Relaxed structures: P4/nmm ZrSiSe(001) on Fddd TiGe2(010)

5 cells of ZrSiSe(001) on 3 of TiGe2(010), with [110] along [101]; the film is strained by +2.3% and −1.3% in the plane and −0.5% along its normal. The learned potential PET-MAD placed the film on the substrate, for up to three pairs of terminations. DFT then relaxed up to 6 Å on each side of the interface, with the rest of the substrate held and the rest of the film rigid, and the same atoms of each slab alone.

The interface (36 Ge, 20 Se, 20 Si, 18 Ti and 20 Zr atoms), relaxed in r2SCAN+rVV10:
114
Lattice="-2.5078 4.3698 0 -12.5391 -4.3698 0 0 0 43.2" pbc="T T F"
Ge -13.781 -2.179 7.191
Ge -8.766 -2.179 7.191
Ge -6.258 2.191 7.191
Ti -15.041 0.001 7.905
Ti -10.025 0.001 7.905
Ti -5.01 0.001 7.905
Ge -11.276 -2.186 8.402
Ge -8.768 2.184 8.402
Ge -3.752 2.184 8.402
Ge -12.535 -0.005 9.012
Ge -7.52 -0.005 9.012
Ge -2.504 -0.005 9.012
Ti -8.778 -2.186 9.96
Ti -6.27 2.184 9.96
Ti -1.254 2.184 9.96
Ge -15.045 0 10.633
Ge -10.029 0 10.633
Ge -5.013 0 10.633
Ge -11.288 -2.185 11.274
Ge -6.272 -2.185 11.274
Ge -3.764 2.185 11.274
Ti -12.54 0.002 11.998
Ti -7.524 0.002 11.998
Ti -2.508 0.002 11.998
Ge -8.777 -2.185 12.731
Ge -6.27 2.185 12.731
Ge -1.254 2.185 12.731
Ge -10.031 0 13.461
Ge -5.016 0 13.461
Ge 0 0 13.461
Ti -11.286 -2.183 14.247
Ti -8.777 2.183 14.199
Ti -3.762 2.188 14.2
Ge -7.542 -0.016 14.873
Ge -2.487 0.019 14.872
Ge -12.539 0.002 15.011
Ge -6.268 2.186 15.506
Ge -13.796 -2.163 15.641
Ge -8.775 -2.2 15.642
Ti -5.014 0.001 16.195
Ti -12.531 -4.334 16.369
Ti -10.039 -0.029 16.366
Ge -8.711 2.197 17.081
Ge -3.826 2.175 17.1
Ge -11.286 -2.181 17.168
Ge -7.357 0.004 17.611
Ge -2.657 0.002 17.603
Ge -12.538 0.005 17.99
Ti -8.716 -2.068 18.389
Ti -1.314 2.083 18.39
Ti -6.273 2.196 18.382
Ge -5.002 0.027 18.958
Ge -9.461 0.467 19.029
Ge -3.066 3.926 19.038
Se -7.398 -1.351 20.987
Se -2.605 1.393 20.989
Se -6.258 2.207 21.037
Se -11.713 -3.838 21.123
Se -10.829 -0.485 21.128
Zr -5.002 0.023 22.093
Zr -8.553 0.883 22.126
Zr -3.958 3.531 22.125
Zr -9.508 -2.606 22.223
Zr -13.034 -1.718 22.222
Si -11.271 -2.163 24.328
Si -5.505 -1.72 24.252
Si -9.007 -0.841 24.294
Si -3.246 -0.412 24.262
Si -12.525 0.023 24.321
Si -6.757 0.457 24.262
Si -0.996 0.887 24.294
Si -10.253 1.333 24.307
Si -4.497 1.765 24.252
Si -2.257 3.082 24.306
Zr -11.773 -3.91 26.445
Zr -7.259 -1.289 26.445
Zr -10.769 -0.415 26.445
Zr -2.744 1.333 26.445
Zr -6.255 2.207 26.445
Se -9.516 -2.6 27.471
Se -13.027 -1.726 27.471
Se -5.002 0.022 27.471
Se -8.512 0.896 27.471
Se -3.998 3.518 27.471
Se -11.774 -3.91 29.612
Se -7.26 -1.288 29.612
Se -10.771 -0.415 29.612
Se -2.745 1.333 29.612
Se -6.256 2.207 29.612
Zr -9.516 -2.599 30.639
Zr -13.027 -1.725 30.639
Zr -5.002 0.022 30.639
Zr -8.513 0.896 30.639
Zr -3.999 3.518 30.639
Si -11.271 -2.161 32.788
Si -5.508 -1.727 32.785
Si -9.019 -0.853 32.785
Si -3.246 -0.413 32.788
Si -12.53 0.021 32.785
Si -6.757 0.461 32.788
Si -0.994 0.895 32.785
Si -10.268 1.335 32.788
Si -4.505 1.769 32.785
Si -2.243 3.083 32.788
Zr -11.775 -3.909 34.928
Zr -7.261 -1.287 34.928
Zr -10.772 -0.413 34.928
Zr -2.747 1.334 34.928
Zr -6.258 2.208 34.928
Se -9.517 -2.597 36.05
Se -13.028 -1.723 36.05
Se -5.003 0.025 36.05
Se -8.514 0.899 36.05
Se -4 3.521 36.05

The strained slab of P4/nmm ZrSiSe(001) alone (20 Se, 20 Si and 20 Zr atoms), relaxed in r2SCAN+rVV10:
60
Lattice="-2.5078 4.3698 0 -12.5391 -4.3698 0 0 0 28.8" pbc="T T F"
Se -11.769 -3.907 6.89
Se -7.255 -1.285 6.89
Se -10.766 -0.411 6.89
Se -2.741 1.337 6.89
Se -6.252 2.211 6.89
Zr -9.512 -2.596 8.009
Zr -13.023 -1.723 8.009
Zr -4.998 0.025 8.009
Zr -8.509 0.899 8.009
Zr -3.994 3.521 8.009
Si -5.498 -1.723 10.143
Si -9.009 -0.849 10.143
Si -12.52 0.025 10.143
Si -0.984 0.899 10.143
Si -4.495 1.773 10.143
Si -11.267 -2.16 10.157
Si -3.242 -0.412 10.157
Si -6.753 0.462 10.157
Si -10.264 1.336 10.157
Si -2.239 3.084 10.157
Zr -11.768 -3.909 12.306
Zr -7.253 -1.287 12.306
Zr -10.764 -0.413 12.306
Zr -2.739 1.335 12.306
Zr -6.25 2.209 12.306
Se -9.511 -2.598 13.333
Se -13.021 -1.724 13.333
Se -4.996 0.024 13.333
Se -8.507 0.898 13.333
Se -3.993 3.52 13.333
Se -11.768 -3.908 15.473
Se -7.254 -1.286 15.473
Se -10.765 -0.413 15.473
Se -2.74 1.335 15.473
Se -6.251 2.209 15.473
Zr -9.511 -2.597 16.5
Zr -13.022 -1.723 16.5
Zr -4.997 0.024 16.5
Zr -8.508 0.898 16.5
Zr -3.994 3.52 16.5
Si -11.266 -2.159 18.649
Si -5.503 -1.725 18.647
Si -9.014 -0.851 18.647
Si -3.241 -0.411 18.649
Si -12.525 0.023 18.647
Si -6.752 0.463 18.649
Si -0.989 0.897 18.647
Si -10.263 1.337 18.649
Si -4.5 1.771 18.647
Si -2.238 3.085 18.649
Zr -11.77 -3.907 20.789
Zr -7.256 -1.285 20.789
Zr -10.767 -0.411 20.789
Zr -2.742 1.336 20.789
Zr -6.253 2.21 20.789
Se -9.512 -2.595 21.912
Se -13.023 -1.721 21.912
Se -4.998 0.027 21.912
Se -8.509 0.901 21.912
Se -3.995 3.523 21.912
